Relaxed surfaces of BeB2O4 (Pna21)

Miller indices refer to the conventional cell with roughly a = 8.5 Å, b = 4.3 Å, c = 5.3 Å. A slab's termination, or an adsorbate's site, needn't be the most stable one. Unless it was free, the lattice is the bulk crystal's, which may come from another functional.

A (100) slab (16 B, 8 Be and 32 O atoms), relaxed in r2SCAN:
56
Lattice="4.2144 0 0 0 5.3229 0 0 0 29.653" pbc="T T F"
O 3.215 2.747 6.728
O 2.822 5.224 6.932
B 1.476 5.27 7.192
Be 3.48 1.416 7.409
B 3.483 3.866 7.414
O 0.78 4.141 7.482
O 0.909 1.128 7.631
O 3.012 3.842 8.899
O 2.85 1.505 9.021
B 1.402 1.352 9.07
Be 1.405 3.965 9.054
O 0.735 2.563 9.521
B 3.465 2.673 9.654
O 1.085 0.099 9.826
O 3.129 2.759 11.081
B 0.734 0.004 11.242
O 3.479 5.229 11.386
Be 2.833 1.334 11.897
B 2.83 3.996 11.865
O 1.361 4.167 11.883
O 1.212 1.157 12.02
O 3.319 3.817 13.261
B 0.722 1.337 13.415
O 3.469 1.506 13.396
Be 0.724 3.992 13.381
O 1.372 2.567 13.898
B 2.844 2.665 14.042
O 1.02 0.097 14.197
O 3.194 2.758 15.456
B 1.37 0.003 15.611
O 2.843 5.228 15.755
B 3.493 3.998 16.238
Be 3.49 1.331 16.272
O 0.745 4.168 16.257
O 0.895 1.156 16.392
O 3.002 3.818 17.633
B 1.384 1.335 17.788
O 2.853 1.505 17.77
Be 1.381 3.995 17.756
O 0.735 2.567 18.267
B 3.481 2.666 18.411
O 1.086 0.097 18.572
O 3.13 2.76 19.827
B 0.749 0.011 19.999
O 3.48 5.225 20.132
Be 2.809 1.303 20.599
B 2.812 4.013 20.583
O 1.365 4.167 20.632
O 1.202 1.181 20.754
O 3.306 3.789 22.022
B 0.731 1.205 22.239
O 3.435 1.479 22.171
Be 0.734 4.077 22.244
B 2.738 2.609 22.461
O 1.393 2.562 22.721
O 0.999 0.085 22.925

A (201) slab (32 B, 16 Be and 64 O atoms), relaxed in r2SCAN with the first 44 atoms held:
112
Lattice="4.2144 0 0 0 13.7771 0 0 0 26.2168" pbc="T T F"
B 2.829 6.302 10.763
B 3.493 13.19 10.763
O 1.362 6.421 10.885
O 0.745 13.309 10.885
B 1.37 0.838 11.121
B 0.737 7.727 11.121
O 2.843 0.67 11.17
O 3.479 7.559 11.17
O 1.372 3.906 11.424
O 0.736 10.795 11.424
B 2.844 3.891 11.598
B 3.477 10.779 11.598
O 3.32 5.278 11.726
O 3.002 12.166 11.726
Be 0.725 5.336 11.931
Be 1.382 12.225 11.931
O 0.895 1.233 12.457
Be 3.49 1.445 12.475
O 1.212 8.121 12.457
Be 2.832 8.334 12.475
O 3.194 3.066 12.749
O 3.127 9.954 12.749
O 1.02 5.92 13.467
O 1.087 12.809 13.467
B 1.385 0.487 13.649
B 0.722 7.375 13.649
O 2.852 0.63 13.742
O 3.469 7.518 13.742
B 3.493 3.526 14.142
B 2.829 10.415 14.142
O 0.745 3.645 14.264
O 1.362 10.534 14.264
O 2.843 4.784 14.549
B 1.37 4.951 14.5
O 3.479 11.672 14.549
B 0.737 11.84 14.5
O 0.736 1.131 14.803
O 1.372 8.019 14.803
B 3.477 1.115 14.977
B 2.844 8.004 14.977
O 3.002 2.502 15.105
O 3.32 9.391 15.105
Be 1.382 2.561 15.31
Be 0.725 9.449 15.31
O 1.009 4.611 6.763
O 1.098 11.5 6.763
O 2.827 6.066 6.997
O 3.495 12.954 6.997
B 1.517 5.791 7.17
B 0.591 12.679 7.17
O 1.38 2.301 7.482
O 0.727 9.19 7.482
B 2.74 2.28 7.75
B 0.722 3.65 7.732
B 3.582 9.168 7.75
B 1.385 10.539 7.732
O 3.455 3.451 7.816
O 2.867 10.34 7.816
O 0.742 6.714 7.926
O 1.365 13.602 7.926
B 3.49 6.611 8.12
B 2.832 13.499 8.12
O 3.334 1.146 8.246
O 2.987 8.035 8.246
Be 0.717 1.204 8.56
Be 1.39 8.093 8.56
O 1.222 4.003 9.068
O 0.885 10.891 9.068
Be 2.831 4.282 9.162
Be 3.491 11.171 9.162
O 3.156 5.864 9.336
O 3.166 12.752 9.336
O 1.023 1.803 10.044
O 1.084 8.691 10.044
B 0.724 3.267 10.297
O 3.475 3.41 10.338
B 1.383 10.155 10.297
O 2.847 10.298 10.338
O 0.893 5.358 15.787
O 1.215 12.246 15.787
Be 3.495 5.59 15.898
Be 2.826 12.479 15.898
O 3.114 0.319 16.118
O 3.208 7.207 16.118
O 1.05 3.128 16.798
O 1.057 10.016 16.798
B 1.392 4.539 16.999
B 0.715 11.427 16.999
O 2.84 4.754 17.066
O 3.482 11.642 17.066
B 2.811 0.795 17.624
B 3.511 7.683 17.624
O 1.356 0.873 17.705
O 0.751 7.761 17.705
O 3.448 2.019 18.017
B 0.714 2.223 18.031
O 2.873 8.908 18.017
B 1.394 9.112 18.031
O 0.745 5.223 18.109
O 1.362 12.111 18.109
B 3.484 5.142 18.405
Be 1.464 6.561 18.355
B 2.838 12.03 18.405
Be 0.643 13.45 18.355
O 3.002 6.613 18.498
O 3.32 13.502 18.498
O 1.201 2.655 19.219
Be 2.655 3.012 19.159
O 0.906 9.543 19.219
Be 3.667 9.9 19.159
O 3.15 4.384 19.452
O 3.172 11.273 19.452

A (211) slab (32 B, 16 Be and 64 O atoms), relaxed in r2SCAN with the first 45 atoms held:
112
Lattice="6.7893 0 0 -1.5572 10.961 0 0 0 24.0764" pbc="T T F"
O 4.551 6.111 10.07
O 1.125 2.882 10.206
B 0.595 8.5 10.279
O -0.562 9.448 10.325
B -0.074 3.712 10.404
O 3.57 3.936 10.366
O 3.544 8.212 10.404
B 4.357 2.705 10.695
Be -0.718 6.295 10.683
O 0.184 0.728 10.774
B 3.714 5.263 10.953
Be 3.047 0.504 11.095
O 0.217 4.97 11.083
O 2.791 10.419 11.124
O 5.724 2.938 11.189
O 2.417 5.917 11.16
B -0.852 10.444 11.349
Be 2.676 7.478 11.577
O 1.156 8.118 11.587
O 3.579 1.934 11.685
Be 6.441 1.686 11.989
B 1.374 5.272 11.982
O -0.977 7.123 12.071
O 0.347 10.861 12.094
O 4.323 5.231 12.293
O 4.946 9.9 12.309
B 3.578 10.439 12.397
B 0.32 7.5 12.644
O 1.935 4.119 12.707
O 5.299 0.89 12.842
B 4.768 6.508 12.916
B 4.1 1.72 13.04
O 0.954 1.944 13.003
O 0.928 6.22 13.041
O 3.611 7.456 12.961
B 1.741 0.713 13.331
Be 3.455 4.303 13.32
O 2.8 9.697 13.41
B 1.098 3.271 13.589
O 4.39 2.978 13.719
Be -1.127 9.473 13.731
O 3.108 0.946 13.825
O -0.199 3.925 13.796
O 0.175 8.427 13.76
B 3.321 8.452 13.985
O 4.377 10.757 6.86
O 2.167 9.471 7.046
O 4.982 3.075 7.068
O 3.497 4.941 7.245
B 0.748 9.565 7.165
O -0.077 10.613 7.187
B 3.811 3.562 7.389
B 0.258 0.274 7.453
O 0.398 8.213 7.452
B 3.143 10.589 7.598
O 3.854 0.709 7.667
O -0.451 5.999 7.73
B 2.619 5.615 7.982
O 2.832 2.812 8.115
Be 1.926 8.238 8.088
Be 5.668 2.466 8.33
B -0.46 7.317 8.285
O 0.222 1.364 8.374
B 0.126 4.983 8.373
O 2.818 6.927 8.4
O 1.531 4.909 8.533
O 4.997 7.903 8.5
B 3.399 1.517 8.675
O 3.695 10.035 8.945
O 6.223 3.979 9.028
Be 2.283 3.613 9.422
B 4.009 7.236 9.366
O 1.616 9.092 9.449
Be 4.991 9.224 9.369
O 4.554 1.958 9.46
O 2.359 0.936 9.624
O 0.125 7.254 9.635
B 0.997 1.442 9.778
B 2.871 9.523 10.037
O 5.341 6.112 14.179
Be 0.063 5.481 14.263
O -0.605 10.887 14.255
O 4.61 8.699 14.618
B 5.561 3.333 14.672
O 3.182 5.151 14.669
Be 2.216 10.642 14.765
O 1.722 3.223 14.88
O 2.302 7.965 14.89
B 0.996 8.495 15.047
B 4.436 5.574 15.298
O 6.147 2.16 15.351
O 1.069 9.867 15.529
B 2.188 4.491 15.623
O 0.948 5.417 15.63
O 5.081 4.26 15.702
O 5.073 0.048 15.845
Be 0.988 2.15 15.771
Be 5.312 7.842 15.82
B -0.159 10.725 15.797
O 0.145 7.619 15.944
B 5.218 1.417 16.179
O 1.648 0.994 16.334
O 4.411 6.602 16.276
B 1.024 6.588 16.425
O -1.146 9.94 16.492
B 4.279 9.91 16.518
Be 4.049 3.487 16.784
O 2.703 4.118 16.818
Be 3.182 7.477 16.903
O 4.493 2.054 17.048
O 3.649 8.921 17.114
O 1.9 6.806 17.358
